Relaxed structures: Fm-3m YSe(100) on Fd-3m HfMo2(100)

8 cells of YSe(100) on 5 of HfMo2(100), with [010] along [01-3]; the film is strained by +3.8% and +3.8% in the plane and −0.9% along its normal. The learned potential PET-MAD placed the film on the substrate, for up to three pairs of terminations. DFT then relaxed up to 6 Å on each side of the interface, with the rest of the substrate held and the rest of the film rigid, and the same atoms of each slab alone.

The interface (35 Hf, 70 Mo, 40 Se and 40 Y atoms), relaxed in r2SCAN+rVV10:
185
Lattice="5.3282 10.6565 0 -10.6565 5.3282 0 0 0 40.32" pbc="T T F"
Hf -5.304 2.668 7.295
Hf 0.024 2.668 7.295
Hf -5.304 7.996 7.295
Hf 0.024 7.996 7.295
Hf -5.304 13.325 7.295
Mo -7.985 4.07 8.04
Mo -2.657 4.07 8.04
Mo -7.994 6.585 8.039
Mo -2.666 6.585 8.039
Mo 2.662 6.585 8.039
Mo -7.985 9.398 8.04
Mo -2.657 9.398 8.04
Mo 2.672 9.398 8.04
Mo -2.666 11.913 8.039
Mo 2.662 11.913 8.039
Hf -10.647 5.331 8.964
Hf -5.319 5.331 8.964
Hf 0.009 5.331 8.964
Hf -5.319 10.659 8.964
Hf 0.009 10.659 8.964
Mo -3.992 2.664 9.883
Mo -1.323 2.664 9.878
Mo -9.321 7.992 9.883
Mo -6.651 7.992 9.878
Mo -3.992 7.992 9.883
Mo -1.323 7.992 9.878
Mo 1.336 7.993 9.883
Mo -6.651 13.32 9.878
Mo -3.992 13.321 9.883
Mo -1.323 13.32 9.878
Hf -7.989 5.329 10.8
Hf -2.661 5.329 10.8
Hf -7.989 10.658 10.8
Hf -2.661 10.658 10.8
Hf 2.667 10.658 10.8
Mo 0.001 1.327 11.739
Mo -5.327 3.995 11.738
Mo 0.001 3.995 11.738
Mo -5.327 6.656 11.739
Mo 0.001 6.656 11.739
Mo -5.327 9.323 11.738
Mo 0.001 9.323 11.738
Mo -5.327 11.984 11.739
Mo 0.001 11.984 11.739
Mo -5.327 14.652 11.738
Hf -2.664 2.664 12.672
Hf -7.992 7.992 12.672
Hf -2.664 7.992 12.672
Hf 2.664 7.992 12.672
Hf -2.664 13.321 12.672
Mo -9.324 5.328 13.614
Mo -6.66 5.328 13.614
Mo -3.996 5.328 13.614
Mo -1.332 5.328 13.614
Mo 1.332 5.328 13.614
Mo -6.66 10.656 13.614
Mo -3.996 10.656 13.614
Mo -1.332 10.656 13.614
Mo 1.332 10.656 13.614
Mo 3.996 10.656 13.614
Hf 0.004 2.675 14.549
Hf -0.006 13.303 14.545
Hf -5.333 8.001 14.561
Hf 0.001 7.996 14.556
Hf -5.33 13.316 14.571
Mo -2.663 3.991 15.463
Mo -7.994 6.683 15.48
Mo -2.694 6.68 15.477
Mo 2.649 6.662 15.535
Mo -8.021 9.349 15.508
Mo -2.664 9.336 15.523
Mo 2.693 9.309 15.489
Mo -2.651 11.975 15.524
Mo 2.674 11.976 15.48
Mo -2.668 14.63 15.485
Hf -5.345 5.305 16.364
Hf -0.035 5.342 16.409
Hf -10.637 5.353 16.387
Hf 0.035 10.635 16.425
Hf -5.341 10.664 16.424
Mo -3.967 2.614 17.366
Mo -1.342 2.688 17.396
Mo 1.302 2.709 17.42
Mo -6.712 7.985 17.405
Mo -4.019 7.997 17.446
Mo -1.324 8.014 17.365
Mo 1.335 7.994 17.417
Mo -1.316 13.295 17.396
Mo -6.636 13.297 17.471
Mo -3.981 13.31 17.469
Hf -2.77 5.321 18.145
Hf -7.968 5.361 18.128
Hf 2.784 10.621 18.195
Hf 2.518 5.387 18.357
Hf -2.539 10.653 18.352
Mo -5.535 9.44 18.986
Mo -5.159 14.894 19.126
Mo -5.175 3.983 19.214
Mo -5.42 6.391 19.184
Mo -0.492 6.6 19.223
Mo 0.332 9.401 19.249
Mo -5.081 11.839 19.239
Mo 0.191 11.878 19.227
Mo -0.03 1.348 19.283
Mo -0.202 4.158 19.258
Y -8.065 7.839 20.464
Y -2.488 13.805 20.466
Se -7.026 10.406 21.289
Y 2.97 11.638 21.343
Y -3.051 4.985 21.427
Se -4.907 2.538 21.508
Se -1.668 7.561 21.489
Y -4.325 8.649 21.466
Se 1.725 8.959 21.549
Se -3.566 11.466 21.514
Y -6.302 13.254 21.512
Se -0.511 3.331 21.629
Se -10.102 5.101 21.585
Y 0.919 6.054 21.605
Se -5.845 6.231 21.699
Y -0.833 10.457 21.673
Se -8.606 7.612 24.347
Y -1.912 7.572 24.337
Y -7.26 10.28 24.266
Se 3.268 11.614 24.335
Y 0.602 12.933 24.329
Se -2.051 14.292 24.341
Y -0.648 3.589 24.377
Se -3.288 4.917 24.354
Se 0.718 6.24 24.429
Y -5.952 6.279 24.393
Se -4.608 8.929 24.365
Y 1.923 8.963 24.364
Y -3.38 11.637 24.36
Se -6.037 12.974 24.38
Y -4.703 15.617 24.355
Se -0.719 10.287 24.46
Se -0.673 3.614 27.23
Y -3.337 4.946 27.23
Se -6.001 6.278 27.23
Y 0.659 6.278 27.23
Y -8.665 7.61 27.23
Se -2.005 7.61 27.23
Y -4.669 8.942 27.23
Se 1.991 8.942 27.23
Se -7.333 10.274 27.23
Y -0.673 10.274 27.23
Se -3.337 11.606 27.23
Y 3.323 11.606 27.23
Y -6.001 12.938 27.23
Se 0.659 12.938 27.23
Y -2.005 14.271 27.23
Se -4.669 15.603 27.23
Se -3.335 4.945 30.012
Se 0.661 6.277 30.012
Se -8.663 7.609 30.012
Se -4.667 8.941 30.012
Se -0.671 10.274 30.012
Se 3.325 11.606 30.012
Se -5.999 12.938 30.012
Se -2.003 14.27 30.012
Y -0.669 3.611 30.125
Y -5.997 6.275 30.125
Y -2.001 7.607 30.125
Y 1.995 8.939 30.125
Y -7.329 10.271 30.125
Y -3.333 11.603 30.125
Y 0.663 12.935 30.125
Y -4.665 15.599 30.125
Y -3.333 4.944 32.714
Y 0.663 6.276 32.714
Y -8.661 7.608 32.714
Y -4.665 8.94 32.714
Y -0.669 10.272 32.714
Y 3.327 11.604 32.714
Y -5.997 12.936 32.714
Y -2.001 14.268 32.714
Se -0.669 3.614 33.061
Se -5.997 6.278 33.061
Se -2.001 7.61 33.061
Se 1.995 8.942 33.061
Se -7.329 10.274 33.061
Se -3.333 11.607 33.061
Se 0.663 12.938 33.061
Se -4.665 15.603 33.061

The strained slab of Fm-3m YSe(100) alone (40 Se and 40 Y atoms), relaxed in r2SCAN+rVV10:
80
Lattice="5.3282 10.6565 0 -10.6565 5.3282 0 0 0 25.6" pbc="T T F"
Se -0.674 3.583 6.914
Se -6.003 6.246 6.915
Se -2.004 7.579 6.915
Se 1.99 8.911 6.916
Se -7.333 10.243 6.914
Se -3.337 11.574 6.911
Se 0.66 12.907 6.914
Se -4.668 15.572 6.914
Y -3.339 4.915 7.311
Y 0.66 6.244 7.31
Y -8.666 7.58 7.31
Y -4.669 8.912 7.311
Y -0.676 10.246 7.31
Y 3.325 11.574 7.311
Y -5.999 12.907 7.311
Y -2.006 14.235 7.31
Y -0.674 3.582 9.867
Y -5.997 6.246 9.868
Y -2.01 7.577 9.868
Y 1.993 8.91 9.869
Y -7.334 10.243 9.867
Y -3.339 11.573 9.866
Y 0.657 12.906 9.867
Y -4.675 15.568 9.867
Se -3.337 4.912 10.032
Se 0.657 6.247 10.031
Se -8.665 7.576 10.031
Se -4.671 8.911 10.032
Se -0.674 10.241 10.031
Se 3.321 11.575 10.031
Se -6.002 12.905 10.032
Se -2.007 14.24 10.031
Se -0.677 3.584 12.806
Y -3.341 4.916 12.806
Se -6.005 6.248 12.806
Y 0.655 6.248 12.806
Y -8.669 7.58 12.806
Se -2.009 7.58 12.806
Y -4.673 8.912 12.806
Se 1.988 8.912 12.806
Se -7.337 10.245 12.806
Y -0.677 10.245 12.806
Se -3.341 11.577 12.806
Y 3.32 11.577 12.806
Y -6.005 12.909 12.806
Se 0.655 12.909 12.806
Y -2.009 14.241 12.806
Se -4.673 15.573 12.806
Se -3.338 4.915 15.588
Se 0.658 6.248 15.588
Se -8.667 7.58 15.588
Se -4.67 8.912 15.588
Se -0.674 10.244 15.588
Se 3.322 11.576 15.588
Se -6.002 12.908 15.588
Se -2.006 14.24 15.588
Y -0.672 3.581 15.7
Y -6.001 6.245 15.7
Y -2.005 7.577 15.7
Y 1.992 8.909 15.7
Y -7.333 10.241 15.7
Y -3.337 11.573 15.7
Y 0.66 12.905 15.7
Y -4.669 15.569 15.7
Y -3.337 4.914 18.289
Y 0.66 6.246 18.289
Y -8.665 7.578 18.289
Y -4.669 8.911 18.289
Y -0.672 10.242 18.289
Y 3.324 11.575 18.289
Y -6.001 12.907 18.289
Y -2.004 14.239 18.289
Se -0.672 3.584 18.637
Se -6 6.248 18.637
Se -2.004 7.58 18.637
Se 1.992 8.912 18.637
Se -7.332 10.245 18.637
Se -3.336 11.577 18.637
Se 0.66 12.909 18.637
Se -4.668 15.573 18.637

The interface (35 Hf, 70 Mo, 40 Se and 40 Y atoms), relaxed in r2SCAN+rVV10:
185
Lattice="5.3282 10.6565 0 -10.6565 5.3282 0 0 0 40.32" pbc="T T F"
Mo -7.984 4.164 7.383
Mo -2.656 4.164 7.383
Mo -7.984 6.458 7.404
Mo -2.656 6.458 7.404
Mo 2.673 6.458 7.404
Mo -7.984 9.493 7.383
Mo -2.656 9.493 7.383
Mo 2.672 9.493 7.383
Mo -2.656 11.786 7.404
Mo 2.673 11.786 7.404
Hf -10.646 5.33 8.258
Hf -5.318 5.33 8.258
Hf 0.011 5.33 8.258
Hf -5.318 10.658 8.258
Hf 0.011 10.658 8.258
Mo -3.995 2.67 9.114
Mo -1.319 2.666 9.117
Mo 1.333 2.67 9.114
Mo -6.647 7.994 9.117
Mo -3.995 7.999 9.114
Mo -1.319 7.994 9.117
Mo 1.333 7.999 9.114
Mo -6.647 13.322 9.117
Mo -3.995 13.327 9.114
Mo -1.319 13.322 9.117
Hf -7.987 5.327 10.101
Hf -2.658 5.327 10.101
Hf -7.987 10.655 10.101
Hf -2.658 10.655 10.101
Hf 2.67 10.655 10.101
Mo 0.003 1.328 10.992
Mo -5.325 3.996 10.998
Mo 0.003 3.996 10.998
Mo -5.325 6.657 10.992
Mo 0.003 6.657 10.992
Mo -5.325 9.324 10.998
Mo 0.003 9.324 10.998
Mo -5.325 11.985 10.992
Mo 0.003 11.985 10.992
Mo -5.325 14.652 10.998
Hf -2.664 2.665 11.941
Hf -7.992 7.994 11.941
Hf -2.664 7.994 11.941
Hf 2.665 7.994 11.941
Hf -2.664 13.322 11.941
Mo -9.324 5.328 12.877
Mo -6.66 5.328 12.877
Mo -3.996 5.328 12.877
Mo -1.332 5.328 12.877
Mo 1.332 5.328 12.877
Mo -6.66 10.656 12.877
Mo -3.996 10.656 12.877
Mo -1.332 10.656 12.877
Mo 1.332 10.656 12.877
Mo 3.996 10.656 12.877
Hf -5.328 2.664 13.819
Hf 0 2.664 13.819
Hf -5.328 7.992 13.819
Hf 0 7.992 13.819
Hf -5.328 13.321 13.819
Mo -2.65 1.352 14.724
Mo -7.969 4.011 14.744
Mo -2.684 9.319 14.743
Mo 2.669 9.31 14.714
Mo -2.677 11.988 14.729
Mo -2.654 4.02 14.771
Mo 2.643 6.632 14.758
Mo -7.975 6.668 14.758
Mo -2.659 6.664 14.776
Mo -8.007 9.315 14.778
Hf -0.004 10.648 15.638
Hf -10.629 5.351 15.658
Hf -5.298 5.352 15.745
Hf -5.357 10.637 15.709
Hf -0.01 5.318 15.785
Mo -3.983 2.704 16.602
Mo -1.296 8.001 16.637
Mo 1.318 7.973 16.643
Mo -6.67 13.284 16.576
Mo -4.011 13.319 16.574
Mo -1.306 13.343 16.604
Mo 1.289 2.644 16.687
Mo -1.3 2.672 16.688
Mo -6.654 7.99 16.672
Mo -4.004 8.016 16.679
Hf 2.69 10.661 17.368
Hf -7.91 5.321 17.528
Hf -2.737 10.692 17.475
Hf 2.622 5.267 17.598
Hf -2.647 5.379 17.609
Mo -0.08 11.875 18.288
Mo -5.299 14.783 18.301
Mo 0.155 9.416 18.485
Mo -5.375 9.418 18.621
Mo -5.417 11.93 18.58
Mo -0.034 1.212 18.651
Mo -0.125 4.037 18.734
Mo -5.268 4.093 18.697
Mo -5.214 6.619 18.675
Mo 0.06 6.601 18.71
Hf -2.713 13.318 19.102
Hf -2.836 2.545 19.167
Hf -8.002 7.795 19.191
Hf 2.778 8.091 19.152
Hf -2.488 8.257 19.162
Y -2.829 5.798 20.913
Se -5.822 8.156 21.013
Y -8.069 10.197 20.974
Y -6.712 5.197 21.183
Se -0.119 5.329 21.237
Y -4.251 10.806 21.169
Y -0.331 11.663 21.151
Y -5.312 14.836 21.184
Se 2.535 10.694 21.342
Se -4.246 3.497 21.364
Se -9.214 6.666 21.393
Y 0.673 8.083 21.489
Se -6.776 12.495 21.502
Y -1.033 2.629 21.589
Se -1.956 9.135 21.62
Se -2.786 13.305 21.681
Y -0.172 5.336 24.135
Se -2.902 6.583 24.124
Y -5.544 8.018 24.067
Se -8.13 9.422 24.113
Y -4.152 3.914 24.206
Se -6.776 5.326 24.191
Y -9.435 6.755 24.232
Se -4.234 10.694 24.21
Y 2.498 10.678 24.179
Se -0.2 11.929 24.204
Se -5.456 14.742 24.217
Se -1.48 2.655 24.329
Se 1.118 8.033 24.29
Y -1.554 9.287 24.313
Y -6.863 12.074 24.271
Y -2.822 13.348 24.354
Y -1.511 2.678 27.092
Se -4.175 4.01 27.092
Y -6.839 5.342 27.092
Se -0.179 5.342 27.092
Se -9.503 6.674 27.092
Y -2.843 6.674 27.092
Se -5.507 8.006 27.092
Y 1.153 8.006 27.092
Y -8.171 9.338 27.092
Se -1.511 9.338 27.092
Y -4.175 10.67 27.092
Se 2.485 10.67 27.092
Se -6.839 12.002 27.092
Y -0.179 12.002 27.092
Se -2.843 13.335 27.092
Y -5.507 14.667 27.092
Se -1.509 2.677 29.874
Se -6.837 5.341 29.874
Se -2.841 6.673 29.874
Se 1.156 8.005 29.874
Se -8.169 9.338 29.874
Se -4.173 10.67 29.874
Se -0.177 12.002 29.874
Se -5.505 14.666 29.874
Y -4.171 4.006 29.987
Y -0.175 5.339 29.987
Y -9.499 6.671 29.987
Y -5.503 8.003 29.987
Y -1.507 9.335 29.987
Y 2.489 10.667 29.987
Y -6.835 11.999 29.987
Y -2.839 13.331 29.987
Y -1.507 2.676 32.575
Y -6.835 5.34 32.575
Y -2.839 6.672 32.575
Y 1.157 8.004 32.575
Y -8.167 9.336 32.575
Y -4.171 10.668 32.575
Y -0.175 12 32.575
Y -5.503 14.664 32.575
Se -4.171 4.01 32.923
Se -0.175 5.342 32.923
Se -9.499 6.674 32.923
Se -5.503 8.006 32.923
Se -1.507 9.338 32.923
Se 2.49 10.67 32.923
Se -6.835 12.002 32.923
Se -2.839 13.335 32.923

The interface (35 Hf, 70 Mo, 40 Se and 40 Y atoms), relaxed in r2SCAN+rVV10:
185
Lattice="5.3282 10.6565 0 -10.6565 5.3282 0 0 0 40.32" pbc="T T F"
Mo -2.67 1.357 7.115
Mo -7.998 6.685 7.115
Mo -2.67 6.685 7.115
Mo 2.658 6.685 7.115
Mo -2.67 12.013 7.115
Hf 0.003 0.067 7.884
Hf -5.325 5.395 7.884
Hf 0.003 5.395 7.884
Hf -5.325 10.723 7.884
Hf 0.003 10.723 7.884
Mo -1.339 2.65 8.624
Mo -3.985 2.651 8.628
Mo -9.313 7.979 8.628
Mo -6.668 7.978 8.624
Mo -3.985 7.979 8.628
Mo -1.339 7.978 8.624
Mo 1.343 7.979 8.628
Mo 3.989 7.978 8.624
Mo -3.985 13.307 8.628
Mo -1.339 13.306 8.624
Hf -7.989 5.337 9.596
Hf -2.661 5.337 9.596
Hf 2.667 5.337 9.596
Hf -2.661 10.665 9.596
Hf 2.667 10.665 9.596
Mo -5.326 3.992 10.486
Mo 0.002 3.992 10.486
Mo -5.326 9.32 10.486
Mo 0.002 9.32 10.486
Mo -5.326 14.649 10.486
Mo 0.002 1.338 10.557
Mo -5.327 6.666 10.557
Mo 0.002 6.666 10.557
Mo -5.327 11.994 10.557
Mo 0.002 11.994 10.557
Hf -2.665 2.675 11.465
Hf -7.993 8.004 11.465
Hf -2.665 8.004 11.465
Hf 2.663 8.004 11.465
Hf -2.665 13.332 11.465
Mo -9.324 5.328 12.392
Mo -6.66 5.328 12.392
Mo -3.996 5.328 12.392
Mo -1.332 5.328 12.392
Mo 1.332 5.328 12.392
Mo -6.66 10.656 12.392
Mo -3.996 10.656 12.392
Mo -1.332 10.656 12.392
Mo 1.332 10.656 12.392
Mo 3.996 10.656 12.392
Hf -5.328 2.664 13.334
Hf 0 2.664 13.334
Hf -5.328 7.992 13.334
Hf 0 7.992 13.334
Hf -5.328 13.321 13.334
Mo -2.673 3.995 14.244
Mo -7.966 6.643 14.278
Mo 2.666 6.648 14.26
Mo -2.664 6.678 14.263
Mo -7.972 9.304 14.267
Mo -2.679 9.342 14.283
Mo 2.657 9.312 14.252
Mo -2.67 12.002 14.302
Mo 2.648 11.986 14.254
Mo -2.653 14.639 14.294
Hf -5.335 5.308 15.238
Hf 0.005 5.323 15.191
Hf -5.332 10.645 15.227
Hf -0.037 10.672 15.235
Hf -5.309 15.965 15.195
Mo -1.307 2.648 16.077
Mo -4.062 2.672 16.12
Mo -9.271 7.968 16.124
Mo 1.285 7.976 16.11
Mo -6.623 7.974 16.208
Mo -4 7.987 16.161
Mo -1.329 8.006 16.163
Mo 3.971 7.974 16.162
Mo -4.028 13.328 16.172
Mo -1.347 13.35 16.274
Hf 2.639 10.636 16.949
Hf -2.69 5.311 16.972
Hf -7.972 10.616 17.018
Hf -7.949 5.298 17.126
Hf -2.692 10.697 17.095
Mo 0.034 1.355 17.944
Mo 0.058 3.995 18.009
Mo -5.163 6.543 18.028
Mo -0.022 6.622 18.037
Mo -5.419 11.967 18.078
Mo -0.047 12.031 18.141
Mo -5.475 14.662 18.109
Mo -5.303 9.35 18.195
Mo -0.033 9.333 18.155
Mo -5.294 4.083 18.312
Hf -2.652 2.628 18.616
Hf 2.574 7.94 18.774
Hf -2.605 8.008 18.854
Hf -2.945 13.385 18.939
Hf -7.84 7.881 18.956
Mo -1.619 5.141 19.544
Mo 1.552 10.646 19.542
Mo 1.733 5.298 19.567
Mo -3.724 10.584 19.628
Mo -9.638 5.464 19.709
Y -4.309 6.154 21.04
Y -1.071 11.334 21.109
Y -0.107 7.546 21.176
Y 0.555 3.421 21.262
Y -5.983 10.059 21.32
Y -6.133 14.133 21.285
Se -2.839 8.849 21.596
Se -5.501 3.537 21.68
Se 2.612 6.655 21.651
Se -6.978 7.432 21.688
Se -3.766 12.538 21.65
Se -0.323 0.842 21.811
Y -2.962 2.333 21.787
Y -8.011 4.776 21.77
Se -1.766 5.04 22.033
Se 1.445 10.116 21.983
Se 1.153 3.544 24.43
Se -5.505 10.16 24.421
Y -5.521 3.505 24.547
Se -4.223 6.203 24.497
Y 2.498 6.222 24.513
Y -6.891 7.483 24.516
Se -0.165 7.522 24.469
Y -2.822 8.829 24.485
Se 3.922 8.807 24.499
Se -1.44 11.467 24.472
Y -4.066 12.841 24.475
Y -0.124 0.814 24.579
Se -2.819 2.173 24.599
Se -8.151 4.833 24.593
Y -1.503 4.818 24.649
Y 1.215 10.162 24.63
Se -0.159 0.847 27.4
Y -2.823 2.179 27.4
Se -5.487 3.511 27.4
Y 1.173 3.511 27.4
Y -8.151 4.843 27.4
Se -1.491 4.843 27.4
Y -4.155 6.175 27.4
Se 2.505 6.175 27.4
Se -6.819 7.507 27.4
Y -0.159 7.507 27.4
Se -2.823 8.839 27.4
Y 3.837 8.839 27.4
Y -5.487 10.171 27.4
Se 1.173 10.171 27.4
Y -1.491 11.503 27.4
Se -4.155 12.835 27.4
Se -2.82 2.178 30.182
Se 1.176 3.51 30.182
Se -8.149 4.842 30.182
Se -4.152 6.174 30.182
Se -0.156 7.506 30.182
Se 3.84 8.838 30.182
Se -5.484 10.17 30.182
Se -1.488 11.502 30.182
Y -0.154 0.843 30.294
Y -5.483 3.507 30.294
Y -1.486 4.839 30.294
Y 2.51 6.171 30.294
Y -6.815 7.503 30.294
Y -2.819 8.835 30.294
Y 1.178 10.168 30.294
Y -4.151 12.832 30.294
Y -2.819 2.177 32.883
Y 1.178 3.509 32.883
Y -8.147 4.841 32.883
Y -4.151 6.173 32.883
Y -0.155 7.505 32.883
Y 3.842 8.837 32.883
Y -5.483 10.169 32.883
Y -1.487 11.501 32.883
Se -0.154 0.847 33.23
Se -5.482 3.511 33.23
Se -1.486 4.843 33.23
Se 2.51 6.175 33.23
Se -6.815 7.507 33.23
Se -2.818 8.839 33.23
Se 1.178 10.171 33.23
Se -4.15 12.835 33.23
